Relaxed surfaces of BaNb7O9 (P4/mmm)

Miller indices refer to the conventional cell with roughly a = 4.2 Å, c = 12.4 Å. A slab's termination, or an adsorbate's site, needn't be the most stable one. Unless it was free, the lattice is the bulk crystal's, which may come from another functional.

A (001) slab with H added as an adsorbate (Ba2HNb14O18), relaxed in RPBE with the first 16 atoms held:
35
Lattice="4.2438 4.2438 0 -4.2438 4.2438 0 0 0 26.3612" pbc="T T F"
O -2.122 2.122 6.668
O 2.122 2.122 6.668
Ba 0 0 6.798
Ba 0 4.244 6.798
Nb -2.122 2.122 8.748
O 0 2.122 8.677
Nb 2.122 2.122 8.748
O -2.122 4.244 8.677
O 2.122 4.244 8.677
O 0 6.366 8.677
Nb 0 2.122 10.799
Nb -2.122 4.244 10.799
Nb 2.122 4.244 10.799
Nb 0 6.366 10.799
O 0 0 10.87
O 0 4.244 10.87
Nb -2.122 2.122 12.945
O 0 2.122 12.935
Nb 2.122 2.122 12.931
O -2.122 4.244 12.935
O 2.122 4.243 12.935
O 0 6.366 12.935
O 0 0 15.003
O 0 4.244 15.003
Nb -0.015 2.122 15.134
Nb -2.122 4.229 15.134
Nb 2.122 4.259 15.134
Nb 0.015 6.366 15.134
Nb -2.122 2.122 17.108
O -0.012 2.122 17.164
Nb 2.122 2.122 17.175
O -2.122 4.232 17.164
O 2.122 4.256 17.164
O 0.012 6.366 17.164
H 2.122 2.122 18.977

A (001) slab with H added as an adsorbate (Ba2HNb14O18), relaxed in RPBE with the first 18 atoms held:
35
Lattice="4.2438 4.2438 0 -4.2438 4.2438 0 0 0 26.3612" pbc="T T F"
O 0 2.122 6.677
O -2.122 4.244 6.677
O 2.122 4.244 6.677
O 0 6.366 6.677
Nb -2.122 2.122 6.781
Nb 2.122 2.122 6.781
Nb 0 2.122 8.717
Nb -2.122 4.244 8.717
Nb 2.122 4.244 8.717
Nb 0 6.366 8.717
O 0 0 8.836
O 0 4.244 8.836
Nb -2.122 2.122 10.907
O 0 2.122 10.907
Nb 2.122 2.122 10.907
O -2.122 4.244 10.907
O 2.122 4.244 10.907
O 0 6.366 10.907
O 0 0 12.988
Nb -0.004 2.122 13.045
Nb -2.121 4.243 13.041
O 0 4.243 12.988
Nb 2.122 4.245 13.041
Nb -0.001 6.366 13.038
Nb -2.111 2.122 14.992
Nb 2.118 2.122 15.083
O -0.012 2.122 15.196
O -2.125 4.228 15.179
O 2.119 4.26 15.179
O 0.021 6.366 15.163
Ba -0.036 4.314 17.009
Ba -0.036 8.418 17.009
O -2.025 6.366 17.15
O 1.93 6.366 17.519
H -2.014 2.122 18.449

A (001) slab with OH added as an adsorbate (Ba2HNb14O19), relaxed in RPBE with the first 18 atoms held:
36
Lattice="4.2438 4.2438 0 -4.2438 4.2438 0 0 0 26.3612" pbc="T T F"
O 0 2.122 6.677
O -2.122 4.244 6.677
O 2.122 4.244 6.677
O 0 6.366 6.677
Nb -2.122 2.122 6.781
Nb 2.122 2.122 6.781
Nb 0 2.122 8.717
Nb -2.122 4.244 8.717
Nb 2.122 4.244 8.717
Nb 0 6.366 8.717
O 0 0 8.836
O 0 4.244 8.836
Nb -2.122 2.122 10.907
O 0 2.122 10.907
Nb 2.122 2.122 10.907
O -2.122 4.244 10.907
O 2.122 4.244 10.907
O 0 6.366 10.907
O -4.244 4.243 13.001
O 0 4.237 12.996
Nb -0.001 6.362 13.05
Nb 0 2.115 13.076
Nb -2.121 4.254 13.059
Nb 2.123 4.252 13.058
O -2.104 4.222 15.149
O 2.105 4.222 15.148
O 0.001 6.355 15.132
O 0.002 2.128 15.195
Nb -2.1 6.367 15.155
Nb 2.101 6.366 15.152
O -2.046 6.213 17.139
O 2.058 6.212 17.131
Ba -0.011 4.431 17.342
Ba -0.004 0.62 17.694
O -0.085 2.662 19.288
H 0.459 2.73 20.087

A (001) slab with OH added as an adsorbate (Ba2HNb14O19), relaxed in RPBE with the first 16 atoms held:
36
Lattice="4.2438 4.2438 0 -4.2438 4.2438 0 0 0 26.3612" pbc="T T F"
O -2.122 2.122 6.668
O 2.122 2.122 6.668
Ba 0 0 6.798
Ba 0 4.244 6.798
Nb -2.122 2.122 8.748
O 0 2.122 8.677
Nb 2.122 2.122 8.748
O -2.122 4.244 8.677
O 2.122 4.244 8.677
O 0 6.366 8.677
Nb 0 2.122 10.799
Nb -2.122 4.244 10.799
Nb 2.122 4.244 10.799
Nb 0 6.366 10.799
O 0 0 10.87
O 0 4.244 10.87
O -0.002 2.122 12.942
Nb 2.116 2.121 12.935
O -2.121 4.243 12.933
O 2.123 4.244 12.933
O -0.005 6.365 12.936
Nb 2.119 6.366 12.949
O -0.006 4.242 15.016
O 4.238 4.244 15.016
Nb -2.13 4.224 15.125
Nb 2.114 4.263 15.123
Nb 0.015 6.365 15.129
Nb 0.001 2.121 15.155
Nb 2.1 6.364 17.095
O -0.024 2.12 17.186
Nb 2.105 2.12 17.248
O -2.127 4.234 17.155
O 2.118 4.249 17.154
O 0 6.364 17.17
O 2.066 2.115 19.224
H 1.221 2.09 19.702
